Relaxed surfaces of Co3Sn4 (C2/m)

Miller indices refer to the conventional cell with roughly a = 12.3 Å, b = 4.0 Å, c = 5.2 Å, beta = 105.6°. A slab's termination, or an adsorbate's site, needn't be the most stable one. Unless it was free, the lattice is the bulk crystal's, which may come from another functional.

A (20-1) slab (6 Co and 8 Sn atoms, net moment 0.9 μB), relaxed in r2SCAN with the first 7 atoms held:
14
Lattice="3.9897 0 0 -1.9948 6.991 0 0 0 21.8644" pbc="T T F"
Sn 1.992 0.416 5.916
Sn 1.992 5.057 5.87
Sn 0 2.931 7.414
Co 0 5.628 7.84
Co 1.995 1.507 8.191
Co 1.995 4.377 8.542
Sn 0 0.119 8.971
Sn 1.994 2.527 10.44
Sn 0 4.866 10.394
Sn 0 0.211 12.348
Co -0.001 2.981 12.295
Co 1.995 1.715 12.815
Co 0 5.693 12.793
Sn 1.995 4.238 13.515

A (20-1) slab (6 Co and 8 Sn atoms, net moment 1.1 μB), relaxed in r2SCAN with the first 7 atoms held:
14
Lattice="3.9897 0 0 -1.9948 6.991 0 0 0 21.8644" pbc="T T F"
Sn 1.995 4.189 5.826
Co 1.996 1.657 6.501
Co 0 5.635 6.568
Sn 0 0.161 6.994
Co 0 2.933 7.04
Sn 1.995 2.473 8.872
Sn 0 4.789 8.971
Sn 0 0.072 10.495
Co 1.995 4.326 10.753
Co 1.995 1.566 11.207
Co 0 5.595 11.413
Sn 0 2.965 11.988
Sn 1.994 0.351 13.404
Sn 1.994 5.03 13.465

A (20-1) slab with F added as an adsorbate (12 Co, 1 F and 16 Sn atoms, net moment 2 μB), relaxed in r2SCAN with the first 14 atoms held:
29
Lattice="1.9948 6.991 0 -7.9794 0 0 0 0 21.8644" pbc="T T F"
Sn -5.987 0.416 5.916
Sn -1.998 0.416 5.916
Sn -5.987 5.057 5.87
Sn -1.997 5.057 5.87
Sn -3.99 2.931 7.414
Sn 0 2.931 7.414
Co -3.99 5.628 7.84
Co 0 5.628 7.84
Co -5.985 1.507 8.191
Co -1.995 1.507 8.191
Co -5.985 4.377 8.542
Co -1.995 4.377 8.542
Sn -3.99 0.119 8.971
Sn 0 0.119 8.971
Sn -6.001 2.536 10.443
Sn -3.981 4.813 10.393
Sn -1.984 2.507 10.462
Sn -0.013 4.841 10.451
Sn -7.906 0.133 12.013
Sn -4.062 0.157 12.006
Co -3.95 2.898 12.282
Co -0.046 2.888 12.31
Co -5.986 1.632 12.813
Co -3.983 5.649 12.803
Co -0.006 5.789 12.844
Co -1.996 1.589 12.941
Sn -5.999 4.186 13.453
Sn -1.983 4.221 13.509
F -1.994 0.173 14.273

A (20-1) slab with F added as an adsorbate (12 Co, 1 F and 16 Sn atoms, net moment 2 μB), relaxed in r2SCAN with the first 14 atoms held:
29
Lattice="1.9948 6.991 0 -7.9794 0 0 0 0 21.8644" pbc="T T F"
Sn -5.984 4.189 5.826
Sn -1.995 4.189 5.826
Co -5.984 1.657 6.501
Co -1.994 1.657 6.501
Co -3.989 5.635 6.568
Co 0 5.635 6.568
Sn -3.989 0.161 6.994
Sn 0 0.161 6.994
Co -3.99 2.933 7.04
Co 0 2.933 7.04
Sn -5.985 2.473 8.872
Sn -1.995 2.473 8.872
Sn -3.99 4.789 8.971
Sn 0 4.789 8.971
Sn -3.98 0.094 10.269
Sn -0.009 0.049 10.393
Co -5.97 4.317 10.725
Co -2.005 4.358 10.813
Co -5.981 1.484 11.191
Co -1.995 1.52 11.197
Co 0.01 5.607 11.441
Co -4.008 5.579 11.45
Sn -3.995 2.9 11.917
Sn 0.011 2.946 11.851
Sn -1.991 5.554 13.239
Sn -6.257 0.41 13.464
Sn -1.729 0.441 13.461
Sn -5.988 4.87 13.464
F -1.973 3.954 14.406

A (20-1) slab (12 Co and 16 Sn atoms, net moment 1.9 μB), relaxed in r2SCAN with the first 14 atoms held:
28
Lattice="1.9948 6.991 0 -7.9794 0 0 0 0 21.8644" pbc="T T F"
Sn -5.987 0.416 5.916
Sn -1.998 0.416 5.916
Sn -5.987 5.057 5.87
Sn -1.997 5.057 5.87
Sn -3.99 2.931 7.414
Sn 0 2.931 7.414
Co -3.99 5.628 7.84
Co 0 5.628 7.84
Co -5.985 1.507 8.191
Co -1.995 1.507 8.191
Co -5.985 4.377 8.542
Co -1.995 4.377 8.542
Sn -3.99 0.119 8.971
Sn 0 0.119 8.971
Sn -5.985 2.527 10.438
Sn -1.998 2.529 10.437
Sn -3.996 4.867 10.39
Sn 0.004 4.867 10.389
Sn 0.002 0.208 12.344
Co -3.992 2.981 12.303
Co -0.001 2.978 12.292
Sn -3.992 0.21 12.362
Co -5.987 1.72 12.814
Co -1.994 1.717 12.812
Co -3.99 5.688 12.794
Co 0.001 5.697 12.789
Sn -5.99 4.239 13.517
Sn -1.989 4.238 13.514
